Relaxed structures: Pbam Pb3O4(100) on F-43m ZnTe(110)

3 cells of Pb3O4(100) on 4 of ZnTe(110), with [01-1] along [1-1-1]; the film is strained by +2.2% and +0.5% in the plane and −0.7% along its normal. The learned potential PET-MAD placed the film on the substrate, for up to three pairs of terminations. DFT then relaxed up to 6 Å on each side of the interface, with the rest of the substrate held and the rest of the film rigid, and the same atoms of each slab alone.

The interface (84 O, 63 Pb, 36 Te and 36 Zn atoms), relaxed in r2SCAN+rVV10:
219
Lattice="8.606 6.0853 0 -8.606 6.0853 0 0 0 56" pbc="T T F"
Te -2.155 4.4 7.161
Te 2.148 4.4 7.161
Te -2.155 10.485 7.161
Te 2.148 10.485 7.161
Zn -4.308 5.62 7.889
Zn -0.005 5.62 7.889
Zn 4.298 5.62 7.889
Zn -0.005 11.705 7.889
Zn -2.153 3.059 9.422
Zn 2.15 3.059 9.422
Zn -2.153 9.144 9.422
Zn 2.15 9.144 9.422
Te -0.003 1.528 9.526
Te -4.306 7.613 9.526
Te -0.003 7.614 9.526
Te 4.3 7.614 9.526
Te -2.151 4.547 11.63
Te 2.152 4.547 11.63
Te -2.151 10.633 11.63
Te 2.152 10.633 11.63
Zn -4.302 6.075 11.673
Zn 0.001 6.075 11.673
Zn 4.304 6.075 11.673
Zn 0.001 12.16 11.673
Te 0 1.521 13.796
Zn -2.151 3.043 13.796
Zn 2.151 3.043 13.796
Te -4.303 7.607 13.796
Te 0 7.607 13.796
Te 4.303 7.607 13.796
Zn -2.152 9.128 13.796
Zn 2.151 9.128 13.796
Zn 0 0 15.948
Te -6.454 4.564 15.948
Te -2.151 4.564 15.948
Te 2.152 4.564 15.948
Te 6.454 4.564 15.948
Zn -4.303 6.085 15.948
Zn 0 6.085 15.948
Zn 4.303 6.085 15.948
Te 0 1.521 18.099
Zn -2.151 3.043 18.099
Zn 2.151 3.043 18.099
Te -4.303 7.607 18.099
Te 0 7.607 18.099
Te 4.303 7.607 18.099
Zn -2.152 9.128 18.099
Zn 2.151 9.128 18.099
Te -2.155 4.602 20.224
Te 6.469 4.604 20.16
Zn -8.58 6.101 20.231
Te 2.167 4.56 20.292
Zn -4.341 6.076 20.259
Zn 0.022 6.107 20.292
Zn 4.298 6.093 20.255
Te 2.132 10.619 20.274
Zn -2.107 9.048 22.172
Te -0.014 1.654 22.314
Zn 2.231 2.987 22.431
Zn -2.257 3.114 22.365
Te -4.252 7.584 22.42
Te 4.277 7.603 22.411
Te 0.021 7.554 22.506
Zn 2.166 9.154 22.489
Zn 0.127 11.795 23.85
Te -2.049 10.58 24.224
Te 2.098 4.778 24.451
Zn 4.494 6.037 24.5
Te -6.315 4.627 24.597
Zn -0.337 5.967 24.623
Te -2.325 4.306 24.651
Zn -4.207 6.244 24.705
O -4.037 7.293 26.341
O 2.146 4.143 26.359
O 4.862 6.017 26.383
O -0.511 6.178 26.56
O 2.353 7.45 26.723
O -0.242 9.429 26.68
Pb -2.443 9.676 27.245
Pb 2.927 2.081 27.619
Pb 6.442 7.27 27.601
Pb 3.593 9.209 27.607
Pb 0.699 11.246 27.621
Pb 3.256 5.775 27.749
Pb -2.706 6.065 27.706
Pb 0.452 7.757 27.712
Pb 0.106 4.243 27.779
O 7.162 5.346 28.448
O 3.831 3.927 28.639
O -1.538 7.771 28.684
O 1.279 5.892 28.778
O 4.421 7.305 28.808
O 1.603 9.348 28.768
O -4.314 7.236 29.841
O -1.568 1.935 29.896
O -4.418 3.981 29.9
O -7.314 5.985 29.921
O 1.418 3.194 30.013
O -1.343 5.178 30.011
Pb 5.764 6.213 30.893
Pb 2.898 8.247 30.923
Pb 0.04 10.276 30.948
Pb 0.364 1.624 31
Pb 3.562 3.14 30.955
Pb -2.5 3.655 31
Pb -5.363 5.693 30.983
Pb -2.154 7.207 30.958
Pb 0.72 5.156 31.155
O 7.874 6.159 31.979
O 5.005 8.187 31.979
O 2.137 10.215 31.979
O -0.549 3.372 32.086
O -3.417 5.4 32.086
O -6.286 7.428 32.086
O 5.192 5.392 33.26
O 2.323 7.42 33.26
O -0.546 9.449 33.26
O 2.136 4.13 33.37
O -0.732 6.159 33.37
O -3.601 8.187 33.37
Pb 6.461 7.204 34.311
Pb 3.593 9.233 34.311
Pb 0.724 11.261 34.311
Pb 2.89 2.155 34.421
Pb 0.021 4.184 34.421
Pb 3.245 5.692 34.362
Pb -2.847 6.212 34.421
Pb 0.377 7.72 34.362
Pb -2.492 9.748 34.362
O 7.22 5.226 35.36
O 4.351 7.254 35.36
O 1.482 9.282 35.36
O 4.166 3.96 35.465
O 1.297 5.988 35.465
O -1.571 8.017 35.465
O -1.572 1.939 36.646
O -4.441 3.968 36.646
O -7.309 5.996 36.646
O 1.483 3.198 36.753
O -1.386 5.227 36.753
O -4.255 7.255 36.753
Pb 5.761 6.212 37.689
Pb 2.892 8.241 37.689
Pb 0.023 10.269 37.689
Pb 0.373 1.639 37.75
Pb 3.594 3.148 37.799
Pb -2.495 3.667 37.75
Pb 0.725 5.177 37.799
Pb -5.364 5.695 37.75
Pb -2.143 7.205 37.799
O 7.874 6.159 38.742
O 5.005 8.187 38.742
O 2.137 10.215 38.742
O -0.549 3.372 38.849
O -3.417 5.4 38.849
O -6.286 7.428 38.849
O 5.192 5.392 40.023
O 2.323 7.42 40.023
O -0.546 9.449 40.023
O 2.136 4.13 40.133
O -0.732 6.159 40.133
O -3.601 8.187 40.133
Pb 3.245 5.692 41.125
Pb 6.461 7.204 41.074
Pb 0.377 7.72 41.125
Pb 3.593 9.233 41.074
Pb -2.492 9.748 41.125
Pb 0.724 11.261 41.074
Pb 2.89 2.155 41.184
Pb 0.021 4.184 41.184
Pb -2.847 6.212 41.184
O 7.22 5.226 42.123
O 4.351 7.254 42.123
O 1.482 9.282 42.123
O 4.166 3.96 42.228
O 1.297 5.988 42.228
O -1.571 8.017 42.228
O -1.572 1.939 43.409
O -4.441 3.968 43.409
O -7.309 5.996 43.409
O 1.483 3.198 43.516
O -1.386 5.227 43.516
O -4.255 7.255 43.516
Pb 0.368 1.634 44.508
Pb 3.603 3.153 44.532
Pb -2.501 3.663 44.508
Pb 0.734 5.182 44.532
Pb -5.369 5.691 44.508
Pb 5.75 6.206 44.48
Pb -2.135 7.21 44.532
Pb 2.882 8.235 44.48
Pb 0.013 10.263 44.48
O 7.873 6.162 45.508
O 5.005 8.191 45.508
O 2.136 10.219 45.508
O -0.547 3.377 45.614
O -3.416 5.405 45.614
O -6.284 7.434 45.614
O 5.18 5.404 46.776
O 2.311 7.432 46.776
O -0.557 9.46 46.776
O 2.073 4.046 46.859
O -0.796 6.074 46.859
O -3.665 8.103 46.859
Pb 2.871 2.134 47.848
Pb 0.003 4.162 47.848
Pb -2.866 6.191 47.848
Pb 3.19 5.629 47.946
Pb 6.345 7.053 47.877
Pb 0.321 7.657 47.946
Pb 3.477 9.082 47.877
Pb -2.547 9.686 47.946
Pb 0.608 11.11 47.877
O 7.171 5.176 48.826
O 4.303 7.204 48.826
O 1.434 9.233 48.826
O 4.087 3.853 48.85
O 1.218 5.882 48.85
O -1.651 7.91 48.85

The strained slab of Pbam Pb3O4(100) alone (84 O and 63 Pb atoms), relaxed in r2SCAN+rVV10:
147
Lattice="8.606 6.0853 0 -8.606 6.0853 0 0 0 35.84" pbc="T T F"
O 5.256 5.498 6.823
O 2.388 7.526 6.823
O -0.481 9.555 6.824
O 2.182 4.195 6.851
O -0.687 6.223 6.851
O -3.555 8.252 6.851
Pb 3.289 5.759 7.742
Pb 0.421 7.787 7.742
Pb -2.449 9.816 7.743
Pb 3.005 2.316 7.807
Pb 0.137 4.345 7.808
Pb -2.732 6.373 7.808
Pb 6.469 7.212 7.796
Pb 3.601 9.241 7.796
Pb 0.732 11.269 7.796
O 7.279 5.315 8.807
O 4.41 7.343 8.807
O 1.541 9.372 8.807
O 4.165 3.955 8.907
O 1.297 5.983 8.907
O -1.572 8.013 8.906
O -1.574 1.922 10.069
O -4.442 3.951 10.069
O -7.311 5.979 10.069
O 1.481 3.198 10.17
O -1.388 5.226 10.171
O -4.256 7.255 10.17
Pb 5.765 6.215 11.126
Pb 2.896 8.243 11.126
Pb 0.027 10.272 11.126
Pb 0.379 1.64 11.16
Pb 3.596 3.146 11.213
Pb -2.49 3.668 11.16
Pb 0.727 5.175 11.213
Pb -5.359 5.697 11.16
Pb -2.141 7.203 11.213
O 7.874 6.157 12.155
O 5.005 8.186 12.155
O 2.137 10.214 12.155
O -0.548 3.37 12.262
O -3.417 5.399 12.262
O -6.286 7.427 12.262
O 5.192 5.39 13.436
O 2.323 7.419 13.436
O -0.545 9.447 13.436
O 2.137 4.129 13.546
O -0.732 6.157 13.546
O -3.601 8.186 13.546
Pb 3.245 5.69 14.538
Pb 6.462 7.203 14.486
Pb 0.377 7.719 14.538
Pb 3.593 9.231 14.486
Pb -2.492 9.747 14.538
Pb 0.724 11.26 14.486
Pb 2.89 2.154 14.597
Pb 0.021 4.183 14.597
Pb -2.847 6.211 14.597
O 7.22 5.224 15.536
O 4.351 7.253 15.536
O 1.483 9.281 15.536
O 4.166 3.958 15.641
O 1.298 5.987 15.641
O -1.571 8.015 15.641
O -1.572 1.938 16.822
O -4.441 3.967 16.822
O -7.309 5.995 16.822
O 1.483 3.197 16.929
O -1.386 5.225 16.929
O -4.254 7.254 16.929
Pb 0.374 1.637 17.926
Pb -2.495 3.666 17.926
Pb -5.364 5.694 17.926
Pb 5.761 6.211 17.865
Pb 2.892 8.239 17.865
Pb 0.023 10.268 17.865
Pb 3.594 3.147 17.974
Pb 0.725 5.176 17.974
Pb -2.143 7.204 17.974
O 7.874 6.157 18.918
O 5.005 8.186 18.918
O 2.137 10.214 18.918
O -0.548 3.37 19.024
O -3.417 5.399 19.024
O -6.286 7.427 19.024
O 5.192 5.39 20.199
O 2.323 7.419 20.199
O -0.545 9.447 20.199
O 2.137 4.129 20.309
O -0.732 6.157 20.309
O -3.601 8.186 20.309
Pb 6.462 7.203 21.249
Pb 3.593 9.231 21.249
Pb 0.724 11.26 21.249
Pb 3.245 5.69 21.301
Pb 0.377 7.719 21.301
Pb -2.492 9.747 21.301
Pb 2.89 2.154 21.36
Pb 0.021 4.183 21.36
Pb -2.847 6.211 21.36
O 7.22 5.224 22.299
O 4.351 7.253 22.299
O 1.483 9.281 22.299
O 4.166 3.958 22.404
O 1.298 5.987 22.404
O -1.571 8.015 22.404
O -1.572 1.938 23.585
O -4.441 3.967 23.585
O -7.309 5.995 23.585
O 1.483 3.197 23.692
O -1.386 5.225 23.692
O -4.254 7.254 23.692
Pb 0.368 1.633 24.684
Pb 3.603 3.152 24.708
Pb -2.501 3.662 24.684
Pb 0.734 5.18 24.708
Pb -5.369 5.69 24.684
Pb 5.75 6.205 24.656
Pb -2.135 7.209 24.708
Pb 2.882 8.233 24.656
Pb 0.013 10.262 24.656
O 7.874 6.161 25.684
O 5.005 8.189 25.684
O 2.136 10.218 25.684
O -0.547 3.375 25.79
O -3.416 5.404 25.79
O -6.284 7.432 25.79
O 2.073 4.045 27.035
O 5.18 5.402 26.952
O -0.796 6.073 27.035
O 2.312 7.431 26.952
O -3.664 8.101 27.035
O -0.557 9.459 26.952
Pb 2.871 2.132 28.024
Pb 0.003 4.161 28.024
Pb -2.866 6.189 28.024
Pb 3.19 5.628 28.122
Pb 6.345 7.052 28.053
Pb 0.322 7.656 28.122
Pb 3.477 9.08 28.053
Pb -2.547 9.684 28.122
Pb 0.608 11.109 28.053
O 4.087 3.852 29.026
O 7.171 5.175 29.002
O 1.218 5.88 29.026
O 4.303 7.203 29.002
O -1.651 7.909 29.026
O 1.434 9.232 29.002
